Relaxed point defects in CaF2 (Pnma)

Each is one defect in a periodic cell, named by the atoms that it adds and removes. Nearby atoms may have rearranged, and its site needn't be the most stable one. Unless it was free, the lattice is the bulk crystal's, which may come from another functional.

One interstitial O atom (Ca24F48O, charge +1, atomic moments summing to 0.9 μB), loosely relaxed in r2SCAN:
73
Lattice="5.9267 3.5631 6.9722 5.9267 -3.5631 -6.9722 0 7.1261 -6.9722" pbc="T T T"
F 6.058 2.796 -11.592
Ca 4.337 4.425 -11.24
F 8.12 4.462 -10.927
Ca 7.46 2.669 -9.669
F 5.809 0.926 -9.317
F 5.824 4.498 -9.33
F 2.893 4.439 -8.092
F 8.817 4.462 -8.127
Ca 4.75 6.06 -7.993
Ca 10.399 6.247 -7.764
Ca 4.455 2.638 -7.727
F 6.743 -0.877 -7.495
F 6.783 2.698 -7.496
F 6.916 6.215 -7.475
F 0.934 6.321 -7.402
O 2.981 7.126 -6.96
F 5.127 4.446 -6.451
F 5.088 0.869 -6.45
Ca 7.415 0.928 -6.216
Ca 1.481 4.395 -6.198
Ca 7.453 4.441 -6.173
F 3.1 2.639 -5.811
F 9.048 2.698 -5.816
F 9.058 6.233 -5.766
F 3.14 6.109 -5.59
F 6.048 -0.934 -4.617
F 6.06 2.64 -4.628
F 6.07 6.253 -4.635
Ca 4.41 0.895 -4.277
Ca 10.368 4.48 -4.271
Ca 4.496 8.018 -4.251
Ca 4.498 4.417 -4.238
F 2.075 0.901 -4.002
F 8.06 0.896 -4.027
F 8.039 4.441 -3.983
F 2.134 4.465 -4.011
F 7.997 8.001 -3.972
F 3.752 -0.898 -3.021
F 3.811 2.663 -2.965
F 9.757 2.688 -2.991
F 3.869 6.227 -2.97
F 9.737 6.233 -2.945
Ca 7.535 -0.86 -2.708
Ca 7.43 2.647 -2.699
Ca 1.448 2.709 -2.733
Ca 7.421 6.207 -2.691
F 5.812 0.767 -2.354
F 5.811 4.411 -2.306
F 5.804 8.071 -2.268
F 2.807 1.017 -1.372
F 8.74 0.897 -1.206
F 8.747 4.432 -1.157
F 2.842 4.49 -1.163
Ca 4.458 2.735 -0.776
Ca 10.345 2.688 -0.801
Ca 4.471 6.267 -0.77
F 6.744 2.628 -0.515
F 6.781 6.219 -0.516
F 5.005 0.807 0.432
F 10.88 0.915 0.502
F 5.089 4.473 0.516
F 5.123 8.062 0.515
Ca 7.401 0.884 0.791
Ca 7.399 4.423 0.77
Ca 1.194 1.071 1.013
F 3.049 2.693 1.119
F 8.98 2.667 1.153
F 6.068 2.622 2.27
F 6.059 6.28 2.306
Ca 4.449 4.485 2.691
F 3.875 2.691 3.973
Ca 7.379 2.676 4.258
F 5.8 4.44 4.635

One interstitial S atom (Ca24F48S, charge -2), loosely relaxed in r2SCAN:
73
Lattice="5.9267 3.5631 6.9722 5.9267 -3.5631 -6.9722 0 7.1261 -6.9722" pbc="T T T"
F 6.032 2.614 -11.663
Ca 4.363 4.324 -11.316
Ca 7.422 2.622 -9.762
F 5.815 0.937 -9.426
F 5.71 4.333 -9.266
F 2.839 4.38 -8.19
F 8.813 4.408 -8.154
Ca 10.41 6.109 -7.861
Ca 4.507 2.722 -7.822
Ca 4.475 6.147 -7.835
F 6.828 -0.921 -7.685
F 6.831 2.66 -7.622
F 0.884 6.169 -7.558
F 6.838 6.065 -7.419
F 4.964 0.984 -6.612
F 5.03 4.436 -6.429
Ca 7.427 0.913 -6.236
Ca 7.42 4.329 -6.174
Ca 1.544 4.449 -6.23
F 3.083 6.224 -5.885
F 3.11 2.649 -5.813
F 9.159 2.691 -5.791
F 9.06 6.112 -5.802
F 6.352 2.637 -5.138
S 6.067 -0.918 -4.851
F 6.076 6.154 -4.655
Ca 10.355 4.397 -4.359
Ca 4.44 7.908 -4.345
Ca 4.52 4.322 -4.155
F 2.053 0.81 -4.096
Ca 4.433 0.978 -4.105
F 2.083 4.438 -4.077
F 7.987 7.919 -4.057
F 8.19 0.9 -3.964
F 2.194 7.917 -4.016
F 8.053 4.374 -3.95
F 3.682 -0.99 -3.036
F 9.712 6.14 -3.007
F 3.777 6.179 -3.045
Ca 1.22 2.618 -2.883
F 5.574 2.627 -2.947
F 9.988 2.604 -2.934
F 3.351 2.677 -2.917
Ca 7.484 -0.988 -2.655
Ca 7.436 6.21 -2.697
Ca 7.698 2.588 -2.607
F 5.782 7.955 -2.352
F 5.741 4.857 -2.215
F 5.724 0.415 -2.131
F 2.892 0.76 -1.176
F 8.722 0.791 -1.223
F 8.729 4.325 -1.23
F 2.931 4.528 -1.091
Ca 4.45 2.61 -0.898
Ca 4.513 6.197 -0.829
Ca 10.448 2.629 -0.622
F 6.764 2.589 -0.545
F 6.88 6.24 -0.48
F 10.955 0.685 0.349
F 5.155 4.38 0.448
F 5.089 0.801 0.469
F 5.147 7.992 0.451
Ca 7.359 0.788 0.725
Ca 1.52 0.856 0.703
Ca 7.446 4.39 0.697
F 8.89 2.517 1.047
F 3.214 2.628 1.104
F 6.006 6.181 2.172
F 6.052 2.545 2.269
Ca 4.465 4.341 2.598
F 3.849 2.578 3.92
Ca 7.401 2.602 4.197
F 5.814 4.272 4.532

One interstitial S atom (Ca24F48S), loosely relaxed in r2SCAN:
73
Lattice="5.9267 3.5631 6.9722 5.9267 -3.5631 -6.9722 0 7.1261 -6.9722" pbc="T T T"
F 6.054 2.561 -11.63
Ca 4.351 4.214 -11.267
F 8.139 4.589 -10.891
Ca 7.363 2.707 -9.698
F 5.833 0.916 -9.308
F 5.647 4.256 -9.153
F 2.863 4.381 -8.138
F 8.782 4.568 -8.124
Ca 4.506 2.7 -7.794
Ca 4.481 6.144 -7.847
Ca 10.492 6.159 -7.757
F 0.932 6.116 -7.584
F 6.819 -0.876 -7.534
F 6.908 2.688 -7.464
F 6.748 6.212 -7.417
F 5.184 1.044 -6.488
F 5.101 4.443 -6.435
Ca 7.527 0.886 -6.204
Ca 1.509 4.405 -6.177
Ca 7.422 4.446 -6.153
F 3.106 6.216 -5.851
F 3.123 2.668 -5.803
F 9.091 2.714 -5.793
F 9.064 6.221 -5.807
F 4.943 -0.825 -5.191
S 6.48 -1.356 -4.611
F 6.072 2.757 -4.57
F 6.058 6.267 -4.642
Ca 10.382 4.387 -4.286
Ca 4.452 4.548 -4.271
Ca 4.484 8.054 -4.312
Ca 4.409 1.112 -4.219
F 2.144 0.924 -4.044
F 8.167 0.974 -3.962
F 2.14 4.489 -3.998
F 8.054 4.453 -3.988
F 8.02 7.976 -4.016
F 3.807 -0.929 -3.015
F 9.693 6.112 -2.973
F 3.761 6.309 -2.996
F 9.821 2.663 -2.908
F 3.803 2.797 -2.949
Ca 1.487 2.708 -2.733
Ca 7.464 2.726 -2.682
Ca 7.412 6.239 -2.684
Ca 7.695 -0.71 -2.407
F 5.853 0.907 -2.362
F 5.781 4.552 -2.323
F 5.785 7.991 -2.35
F 2.906 0.893 -1.31
F 8.756 4.44 -1.155
F 8.75 0.86 -1.143
F 2.894 4.483 -1.144
Ca 4.464 2.691 -0.789
Ca 4.477 6.24 -0.826
Ca 10.386 2.698 -0.685
F 6.697 2.675 -0.573
F 6.79 6.24 -0.512
F 5.037 0.841 0.444
F 11.054 0.774 0.37
Ca 1.603 0.768 0.516
F 5.092 4.488 0.499
F 5.119 7.979 0.497
Ca 7.39 4.449 0.74
Ca 7.33 0.907 0.787
F 8.742 2.648 0.964
F 3.235 2.659 1.143
F 6.095 2.649 2.256
F 6.099 6.25 2.311
Ca 4.524 4.489 2.692
F 3.964 2.725 3.999
Ca 7.459 2.674 4.171
F 5.927 4.436 4.584

One interstitial S atom (Ca24F48S, charge +2), loosely relaxed in r2SCAN:
73
Lattice="5.9267 3.5631 6.9722 5.9267 -3.5631 -6.9722 0 7.1261 -6.9722" pbc="T T T"
F 6.085 2.815 -11.625
Ca 4.282 4.379 -11.276
Ca 7.479 2.652 -9.676
F 5.908 4.415 -9.467
F 5.792 0.916 -9.297
Ca 4.874 5.837 -8.18
F 2.897 4.35 -8.087
F 8.834 4.509 -8.119
Ca 10.384 6.262 -7.768
Ca 4.452 2.565 -7.72
F 6.749 -0.862 -7.475
F 6.779 2.726 -7.513
F 6.907 6.214 -7.458
F 1.24 6.414 -7.337
F 5.124 4.417 -6.469
F 5.089 0.833 -6.433
Ca 7.416 0.993 -6.224
Ca 7.45 4.441 -6.159
Ca 1.505 4.276 -6.143
Ca 6.997 -2.287 -5.765
F 3.103 2.581 -5.811
F 9.068 2.739 -5.806
F 9.063 6.246 -5.764
F 3.179 6.015 -5.555
F 6.083 2.645 -4.651
F 6.059 6.298 -4.669
F 5.968 -0.85 -4.489
Ca 4.397 0.913 -4.265
Ca 10.375 4.478 -4.275
Ca 4.518 4.424 -4.246
Ca 4.521 8.018 -4.15
F 2.039 0.899 -4.033
F 8.057 0.907 -4.029
F 2.134 4.439 -3.981
F 8.037 4.446 -3.978
F 7.965 7.964 -3.97
F 2.25 8.047 -3.93
F 3.696 -0.922 -3.045
F 3.811 2.692 -2.997
F 9.763 2.676 -2.996
F 3.91 6.227 -2.938
F 9.743 6.218 -2.944
Ca 7.584 -0.818 -2.671
Ca 7.426 2.645 -2.697
Ca 1.428 2.703 -2.73
Ca 7.435 6.181 -2.669
F 5.789 0.747 -2.322
F 5.816 4.388 -2.301
F 5.823 8.141 -2.199
F 2.788 1.123 -1.417
F 8.734 0.878 -1.21
F 8.73 4.384 -1.168
F 2.838 4.543 -1.166
Ca 10.348 2.68 -0.815
Ca 4.447 2.86 -0.837
Ca 4.467 6.321 -0.736
F 6.683 2.561 -0.503
F 6.771 6.189 -0.517
S 2.983 0.008 -0.003
F 4.704 0.72 0.359
F 10.889 0.906 0.484
F 5.104 4.505 0.514
F 5.191 8.129 0.504
Ca 7.405 4.371 0.738
Ca 7.412 0.861 0.792
F 8.965 2.611 1.145
F 3.056 2.782 1.113
F 6.045 2.548 2.2
F 6.056 6.301 2.299
Ca 4.436 4.505 2.664
F 3.903 2.723 3.969
Ca 7.348 2.671 4.147
F 5.813 4.391 4.664

One interstitial S atom (Ca24F48S, charge +4), loosely relaxed in r2SCAN:
73
Lattice="5.9267 3.5631 6.9722 5.9267 -3.5631 -6.9722 0 7.1261 -6.9722" pbc="T T T"
F 5.978 2.907 -11.506
Ca 4.155 4.402 -11.059
Ca 7.449 2.662 -9.607
F 5.944 4.548 -9.397
F 5.801 0.903 -9.279
F 8.693 4.533 -8.206
F 2.875 4.412 -8.14
Ca 4.746 5.89 -8.08
Ca 10.335 6.22 -7.782
Ca 4.403 2.556 -7.641
F 6.825 -0.995 -7.462
F 6.71 2.75 -7.506
F 6.781 6.353 -7.386
F 0.956 6.446 -7.305
F 5.114 0.784 -6.468
F 5.048 4.415 -6.462
Ca 7.366 1.012 -6.277
Ca 1.42 4.345 -6.307
F 3.322 6.292 -6.214
Ca 7.373 4.486 -6.12
Ca 6.502 -2.559 -5.923
F 3.05 2.594 -5.78
F 8.943 2.75 -5.837
F 8.993 6.167 -5.715
F 6.055 2.59 -4.686
F 6.06 6.122 -4.61
F 2.772 7.967 -4.587
F 5.978 -0.982 -4.514
Ca 4.359 0.878 -4.326
Ca 4.461 4.401 -4.286
Ca 10.335 4.486 -4.271
F 8.136 0.739 -4.176
F 2.134 4.643 -4.162
F 8.048 4.393 -3.96
F 2.008 0.937 -3.852
F 7.8 7.962 -3.892
Ca 5.006 7.953 -3.82
F 3.679 -0.866 -2.983
F 3.718 2.673 -3.032
F 9.745 2.679 -3.039
F 9.744 6.193 -2.866
F 3.891 6.254 -2.911
Ca 7.464 2.542 -2.806
Ca 1.428 2.833 -2.789
Ca 7.523 -0.798 -2.642
Ca 7.489 6.046 -2.587
F 5.805 0.836 -2.383
F 5.85 4.335 -2.402
F 5.897 8.147 -1.889
F 8.677 0.862 -1.374
F 2.79 4.521 -1.234
F 3.45 0.856 -1.052
Ca 4.681 3.01 -1.098
F 8.706 4.416 -1.133
Ca 10.324 2.742 -0.903
Ca 4.385 6.334 -0.65
F 6.761 2.569 -0.476
F 6.687 6.119 -0.494
F 10.387 0.944 0.534
F 4.985 4.46 0.547
S 3.062 0.847 0.604
F 5.083 8.12 0.564
F 3.212 2.566 0.745
F 4.659 0.908 0.835
Ca 7.69 0.931 0.752
Ca 7.343 4.416 0.871
F 8.958 2.808 1.262
F 6.083 2.686 2.348
F 6.053 6.29 2.291
Ca 4.522 4.476 2.769
F 3.864 2.586 3.941
Ca 7.369 2.727 4.364
F 5.701 4.426 4.78

One interstitial S atom (Ca24F48S, charge -1, atomic moments summing to 0.7 μB), loosely relaxed in r2SCAN:
73
Lattice="5.9267 3.5631 6.9722 5.9267 -3.5631 -6.9722 0 7.1261 -6.9722" pbc="T T T"
F 6.01 2.638 -11.656
Ca 4.315 4.284 -11.292
Ca 7.385 2.623 -9.774
F 5.766 0.894 -9.381
F 5.756 4.393 -9.31
F 2.872 4.378 -8.171
F 8.816 4.476 -8.121
Ca 4.511 6.144 -7.868
Ca 4.496 2.664 -7.776
Ca 10.457 6.171 -7.792
F 6.796 -0.913 -7.603
F 6.809 2.675 -7.628
F 0.898 6.18 -7.534
F 6.834 6.093 -7.377
F 4.994 0.876 -6.569
F 5.04 4.408 -6.422
Ca 7.483 0.954 -6.269
Ca 7.406 4.336 -6.155
Ca 1.559 4.431 -6.236
F 3.119 6.218 -5.863
F 3.149 2.596 -5.78
F 9.151 2.687 -5.807
F 9.098 6.158 -5.789
F 6.436 2.591 -5.098
S 6.061 -0.885 -4.856
F 6.056 6.165 -4.655
Ca 10.345 4.403 -4.362
Ca 4.461 7.904 -4.362
F 1.99 0.809 -4.089
Ca 4.325 1.033 -4.135
F 2.045 4.448 -4.079
Ca 4.47 4.362 -4.141
F 8.18 0.769 -3.97
F 8.053 4.399 -3.959
F 7.977 7.917 -4.045
F 2.176 7.967 -4.02
F 3.681 -0.981 -3.071
F 9.904 2.58 -3.012
F 9.723 6.138 -2.972
F 3.741 6.224 -3.031
Ca 1.195 2.622 -2.852
F 5.481 2.596 -2.946
F 3.297 2.699 -2.909
Ca 7.605 2.547 -2.738
Ca 7.428 6.199 -2.689
Ca 7.623 -1.041 -2.518
F 5.826 0.302 -2.307
F 5.806 7.941 -2.33
F 5.713 4.845 -2.223
F 2.907 0.754 -1.2
F 8.757 0.766 -1.217
F 8.745 4.322 -1.234
F 2.926 4.552 -1.112
Ca 4.432 2.65 -0.903
Ca 10.37 2.627 -0.781
Ca 4.524 6.225 -0.839
F 6.782 2.575 -0.603
F 6.9 6.22 -0.468
F 5.09 0.821 0.418
F 11.014 0.819 0.41
F 5.148 4.384 0.441
F 5.165 7.998 0.459
Ca 1.592 0.835 0.679
Ca 7.355 0.823 0.742
Ca 7.432 4.357 0.682
F 8.941 2.531 1.041
F 3.197 2.624 1.092
F 6.07 2.537 2.241
F 5.983 6.185 2.193
Ca 4.478 4.323 2.59
F 3.93 2.558 3.952
Ca 7.393 2.596 4.207
F 5.782 4.311 4.591

One interstitial S atom (Ca24F48S, charge +1, atomic moments summing to 0.8 μB), loosely relaxed in r2SCAN:
73
Lattice="5.9267 3.5631 6.9722 5.9267 -3.5631 -6.9722 0 7.1261 -6.9722" pbc="T T T"
F 6.038 2.797 -11.618
Ca 4.261 4.413 -11.213
Ca 7.469 2.671 -9.674
F 5.886 4.447 -9.423
F 5.786 0.916 -9.292
F 2.879 4.36 -8.098
F 8.819 4.437 -8.142
Ca 4.938 5.96 -8.122
Ca 4.444 2.6 -7.714
Ca 10.342 6.224 -7.735
F 6.78 2.707 -7.509
F 7.028 6.185 -7.493
F 6.712 -0.875 -7.447
F 0.756 6.275 -7.431
F 5.162 4.434 -6.496
F 5.092 0.854 -6.437
Ca 7.429 0.959 -6.231
Ca 1.459 4.359 -6.195
Ca 7.468 4.418 -6.136
Ca 6.935 -2.409 -5.823
F 3.118 2.642 -5.79
F 9.043 2.684 -5.828
F 9.061 6.227 -5.727
F 3.22 5.985 -5.569
F 6.089 2.645 -4.654
F 6.084 6.192 -4.642
F 5.988 -0.889 -4.527
Ca 4.405 0.891 -4.27
Ca 4.496 4.41 -4.264
Ca 10.375 4.477 -4.26
Ca 4.544 8.002 -4.257
F 2.081 0.912 -3.99
F 8.066 0.896 -4.034
F 8.058 4.435 -3.964
F 2.096 4.45 -3.997
F 2.231 8.025 -3.983
F 7.948 8.007 -3.978
F 3.715 -0.9 -2.991
F 3.851 2.679 -2.979
F 9.743 2.689 -3.009
F 3.867 6.214 -2.984
F 9.731 6.228 -2.939
Ca 7.608 -0.852 -2.734
Ca 7.428 2.647 -2.714
Ca 1.451 2.718 -2.711
Ca 7.413 6.197 -2.679
F 5.833 0.763 -2.328
F 5.812 4.41 -2.313
F 5.807 8.007 -2.286
F 2.728 1.147 -1.412
F 8.737 0.897 -1.248
F 2.827 4.485 -1.186
F 8.757 4.441 -1.144
Ca 10.331 2.705 -0.836
Ca 4.49 2.771 -0.78
Ca 4.47 6.259 -0.796
F 6.785 2.663 -0.528
F 6.774 6.202 -0.508
S 2.965 0.013 0.002
F 5.189 0.853 0.458
F 10.77 0.937 0.519
F 5.103 4.491 0.503
F 5.09 8.027 0.526
Ca 7.457 0.899 0.757
Ca 7.405 4.432 0.795
F 3.078 2.774 1.127
F 8.98 2.685 1.168
F 6.062 2.686 2.284
F 6.062 6.279 2.311
Ca 4.457 4.491 2.674
F 3.921 2.682 3.975
Ca 7.327 2.688 4.252
F 5.787 4.497 4.64

One interstitial S atom (Ca24F48S, charge +3, atomic moments summing to 0.8 μB), loosely relaxed in r2SCAN:
73
Lattice="5.9267 3.5631 6.9722 5.9267 -3.5631 -6.9722 0 7.1261 -6.9722" pbc="T T T"
F 6.096 2.805 -11.648
Ca 4.263 4.377 -11.281
Ca 7.484 2.656 -9.658
F 5.931 4.387 -9.524
F 5.806 0.934 -9.306
Ca 4.958 5.771 -8.27
F 8.822 4.503 -8.133
F 2.877 4.448 -8.016
Ca 10.341 6.259 -7.771
Ca 4.429 2.559 -7.695
F 6.757 -0.874 -7.468
F 6.747 2.755 -7.497
F 6.927 6.209 -7.464
F 1.32 6.525 -7.287
S 3.031 7.032 -7.083
F 5.07 4.473 -6.455
F 5.103 0.824 -6.439
Ca 7.419 1.008 -6.245
Ca 1.464 4.22 -6.111
Ca 7.444 4.445 -6.136
F 3.101 2.565 -5.795
F 9.055 2.757 -5.814
F 9.069 6.248 -5.752
Ca 6.997 -2.281 -5.729
F 3.068 6.209 -5.568
F 6.04 6.307 -4.679
F 6.079 2.636 -4.646
F 5.957 -0.873 -4.485
Ca 4.393 0.895 -4.281
Ca 10.362 4.519 -4.267
Ca 4.533 4.39 -4.217
F 8.095 0.88 -4.078
Ca 4.536 8.032 -4.109
F 2.02 0.914 -4.025
F 8.028 4.447 -3.965
F 2.19 4.475 -4.007
F 7.956 7.949 -3.973
F 2.266 8.054 -3.917
F 3.668 -0.912 -3.021
F 3.783 2.651 -2.966
F 9.772 2.697 -2.996
F 3.93 6.219 -2.943
F 9.719 6.254 -2.907
Ca 7.616 -0.804 -2.683
Ca 7.444 2.619 -2.703
Ca 1.423 2.747 -2.738
Ca 7.409 6.173 -2.672
F 5.791 0.725 -2.319
F 5.819 4.354 -2.294
F 5.834 8.164 -2.173
F 2.777 1.102 -1.33
F 8.738 0.882 -1.221
F 8.736 4.377 -1.154
F 2.832 4.547 -1.169
Ca 10.352 2.68 -0.822
Ca 4.48 2.9 -0.847
Ca 4.461 6.329 -0.728
F 6.686 2.537 -0.5
F 6.765 6.17 -0.521
F 4.632 0.652 0.313
F 10.903 0.897 0.481
F 5.082 4.506 0.54
F 5.187 8.148 0.494
Ca 7.403 4.352 0.734
Ca 7.446 0.853 0.79
F 3.038 2.576 1.045
F 8.983 2.605 1.167
F 6.039 2.532 2.161
F 6.058 6.341 2.303
Ca 4.477 4.541 2.695
F 3.927 2.745 3.963
Ca 7.316 2.661 4.082
F 5.838 4.397 4.679

One interstitial Mg atom (Ca24F48Mg, charge +2), loosely relaxed in r2SCAN:
73
Lattice="5.9267 3.5631 6.9722 5.9267 -3.5631 -6.9722 0 7.1261 -6.9722" pbc="T T T"
F 6.075 2.648 -11.739
Ca 4.393 4.452 -11.279
F 7.997 4.569 -11.247
Ca 7.347 2.728 -9.811
F 5.828 4.56 -9.433
F 5.826 0.696 -9.16
F 2.805 4.39 -8.187
F 8.644 4.594 -8.202
Ca 4.35 2.672 -7.755
Ca 4.37 6.184 -7.774
Ca 10.301 6.181 -7.779
F 6.646 2.941 -7.694
F 6.629 6.277 -7.335
F 7.163 -0.901 -6.854
F 5.108 0.873 -6.495
Ca 7.314 1.376 -6.454
F 4.993 4.436 -6.46
Ca 1.426 4.28 -6.173
Ca 7.328 4.566 -6.121
F 8.951 2.816 -5.936
F 2.993 6.093 -5.878
F 3.081 2.604 -5.802
F 8.998 6.266 -5.843
Mg 7.801 -0.87 -5.038
F 6.106 2.702 -4.751
F 6.042 6.19 -4.645
F 6.008 -0.852 -4.454
Ca 4.392 0.9 -4.294
Ca 10.349 4.403 -4.293
Ca 4.379 4.461 -4.279
Ca 4.525 7.995 -4.316
F 8.003 0.809 -4.241
F 2.068 0.889 -4.013
F 2.069 4.429 -3.979
F 8.063 4.455 -3.982
F 8.042 7.976 -4.013
F 3.689 6.298 -3.057
F 3.789 -0.884 -3.005
F 9.681 2.579 -3.037
F 3.814 2.654 -2.983
F 9.839 6.204 -3.007
Ca 7.391 2.676 -2.76
Ca 1.538 2.653 -2.665
Ca 7.439 6.22 -2.717
Ca 7.368 -0.845 -2.35
F 5.83 0.935 -2.369
F 5.741 4.439 -2.359
F 5.725 7.901 -2.4
F 2.716 0.808 -1.213
F 8.679 0.816 -1.201
F 8.777 4.419 -1.197
F 2.802 4.485 -1.194
Ca 4.476 6.254 -0.89
Ca 4.538 2.713 -0.833
Ca 10.348 2.675 -0.839
F 6.654 9.498 -0.691
F 6.789 6.178 -0.56
F 6.805 2.668 -0.549
F 5.017 0.864 0.442
F 11.008 0.889 0.446
Ca 1.345 0.401 0.537
F 5.109 4.531 0.469
F 5.03 7.971 0.489
Ca 7.426 4.423 0.74
Ca 7.376 0.935 0.8
F 9.05 2.654 1.138
F 3.57 2.727 1.28
F 6.117 2.64 2.299
F 6.075 6.255 2.345
Ca 4.595 4.453 2.687
F 3.705 2.686 3.91
Ca 7.445 2.628 4.2
F 5.829 4.534 4.765

One interstitial Mg atom (Ca24F48Mg), loosely relaxed in r2SCAN:
73
Lattice="5.9267 3.5631 6.9722 5.9267 -3.5631 -6.9722 0 7.1261 -6.9722" pbc="T T T"
F 5.987 2.665 -11.651
Ca 4.44 4.485 -11.262
F 7.918 4.424 -10.948
Ca 7.287 2.583 -9.743
F 5.769 0.876 -9.292
F 5.744 4.442 -9.301
F 2.829 4.415 -8.17
F 8.903 4.269 -8.134
Ca 4.487 2.734 -7.807
Ca 4.373 6.268 -7.77
Ca 10.47 6.28 -7.655
F 0.93 6.278 -7.556
F 6.782 -0.885 -7.478
F 6.829 2.655 -7.539
F 6.795 6.234 -7.543
F 5.131 0.993 -6.517
F 5.143 4.524 -6.544
F 5.173 -2.66 -6.417
Ca 7.441 4.408 -6.28
Ca 1.447 4.45 -6.306
Ca 7.404 0.862 -6.213
F 3.126 2.748 -5.889
F 3.069 6.17 -5.854
F 9.036 6.183 -5.868
F 9.005 2.615 -5.744
F 6.044 2.751 -4.752
F 6.041 -0.826 -4.715
Ca 4.391 0.896 -4.38
Ca 4.366 4.504 -4.424
F 5.828 6.313 -4.42
Ca 10.343 4.484 -4.28
F 1.961 4.411 -4.108
F 7.984 4.553 -4.086
F 7.949 0.903 -3.995
F 2.091 0.963 -4.013
F 8.087 7.919 -4.021
Ca 10.197 1.038 -3.867
Ca 4.178 7.885 -3.409
F 3.735 2.725 -3.21
F 3.811 -0.87 -2.998
F 9.764 6.247 -3.011
Ca 7.337 2.764 -2.859
F 9.584 2.887 -2.858
Ca 7.19 -0.872 -2.784
F 3.626 5.884 -2.804
Ca 1.453 2.677 -2.709
Ca 7.426 6.239 -2.666
F 9.379 -0.819 -2.617
F 5.719 0.981 -2.443
F 5.737 4.399 -2.349
F 5.871 7.935 -2.023
F 2.862 0.952 -1.252
Ca 4.487 2.682 -1.192
F 8.8 4.633 -1.163
F 2.823 4.308 -1.116
F 8.95 1.02 -1.042
Ca 10.448 2.737 -0.756
F 6.879 2.687 -0.697
Ca 4.429 6.069 -0.628
F 6.709 6.138 -0.457
F 5.174 1.018 0.275
F 5.078 7.967 0.537
F 5.109 4.184 0.567
Ca 7.553 0.834 0.681
Ca 1.555 0.896 0.73
Ca 7.553 4.452 0.71
F 3.1 2.64 0.93
F 9.306 2.77 1.203
Mg 5.05 2.448 1.553
F 6.908 2.635 1.783
F 5.862 6.177 2.437
Ca 7.335 2.655 4.093
F 5.745 4.557 4.788

One interstitial Mg atom (Ca24F48Mg, charge -2), loosely relaxed in r2SCAN:
73
Lattice="5.9267 3.5631 6.9722 5.9267 -3.5631 -6.9722 0 7.1261 -6.9722" pbc="T T T"
F 6.028 2.679 -11.587
Ca 4.216 4.151 -11.246
F 7.96 4.55 -10.631
Ca 7.457 2.553 -9.693
F 5.598 4.044 -9.35
F 5.794 0.871 -9.257
F 2.754 3.944 -8.389
Ca 4.998 5.968 -8.36
F 8.934 4.437 -8.013
Ca 4.483 2.596 -7.834
Ca 10.456 6.193 -7.746
F 6.843 2.677 -7.488
F 7.098 6.207 -7.506
F 6.68 -0.88 -7.377
F 0.803 6.469 -7.28
Mg 3.034 7.125 -6.955
F 5.198 4.448 -6.572
F 5.016 0.89 -6.461
Ca 1.692 4.473 -6.347
Ca 7.479 4.431 -6.186
Ca 7.372 0.978 -6.11
F 3.184 2.678 -5.83
F 9.122 2.766 -5.809
F 9.101 6.153 -5.749
Ca 6.897 -2.414 -5.611
F 3.149 6.042 -5.251
F 6.07 2.693 -4.691
F 6.064 6.277 -4.664
F 6.264 -0.497 -4.607
Ca 4.411 1.009 -4.251
Ca 10.428 4.341 -4.347
Ca 4.485 4.497 -4.33
Ca 4.338 7.995 -4.333
F 2.09 0.875 -4.077
F 2.015 4.308 -3.991
F 7.998 4.416 -4.025
F 7.951 8.006 -4.014
F 8.12 1.184 -3.927
F 3.912 -0.99 -3.316
F 9.792 2.716 -2.952
F 3.926 2.821 -2.981
F 9.668 5.955 -3.049
F 3.849 6.229 -2.885
Ca 7.655 -0.581 -2.718
Ca 7.373 6.221 -2.709
Ca 1.467 2.622 -2.644
Ca 7.369 2.789 -2.621
F 5.849 0.886 -2.372
F 5.842 4.554 -2.378
F 5.848 8.095 -2.199
F 2.822 1.085 -1.709
F 8.695 0.979 -1.224
F 8.672 4.365 -1.164
F 2.757 4.456 -1.138
Ca 10.321 2.696 -0.794
Ca 4.512 6.254 -0.765
Ca 4.241 2.673 -0.61
F 6.609 2.665 -0.513
F 6.771 6.194 -0.478
F 5.116 0.62 0.266
F 10.715 0.922 0.526
F 5.105 4.502 0.485
F 5.249 8.022 0.515
Ca 7.321 0.935 0.78
Ca 7.36 4.434 0.769
F 8.862 2.681 1.032
F 3.163 3.209 1.409
F 5.992 2.563 2.17
F 6.031 6.137 2.378
Ca 4.493 4.472 2.706
F 3.92 2.695 4.018
Ca 7.565 2.686 4.402
F 5.807 4.429 4.66
